Relaxed crystal structures

MnTiO4 (I41/a), relaxed in r2SCAN:
{"group": "I4_1/a", "origin": 2, "cell": {"a": 8.991, "c": 5.818}, "sites": [["Mn", "8c", 0, 0, 0], ["Ti", "8d", 0, 0, 0.5], ["O", "16f", 0.1523, 0.1485, 0.0056], ["O", "16f", 0.1522, 0.1563, 0.4937]]}

TiRuO4 (Pbcn), relaxed in r2SCAN+U:
{"group": "Pbcn", "cell": {"a": 4.53, "b": 5.506, "c": 10.063}, "sites": [["Ru", "4a", 0, 0, 0], ["Ti", "4c", 0, 0.6841, 0.25], ["O", "8d", 0.2827, 0.2219, 0.0809], ["O", "8d", 0.7278, 0.4724, 0.1708]]}

TiTcO4 (P21/c), relaxed in r2SCAN+U:
{"group": "P2_1/c", "cell": {"a": 11.683, "b": 4.7, "c": 5.518, "beta": 122.07}, "sites": [["Tc", "4e", 0.1203, 0.9926, 0.0198], ["Ti", "4e", 0.377, 0.0059, 0.0137], ["O", "4e", 0.0542, 0.2083, 0.2251], ["O", "4e", 0.5502, 0.1906, 0.1941], ["O", "4e", 0.2014, 0.6903, 0.3173], ["O", "4e", 0.6985, 0.6894, 0.2872]]}
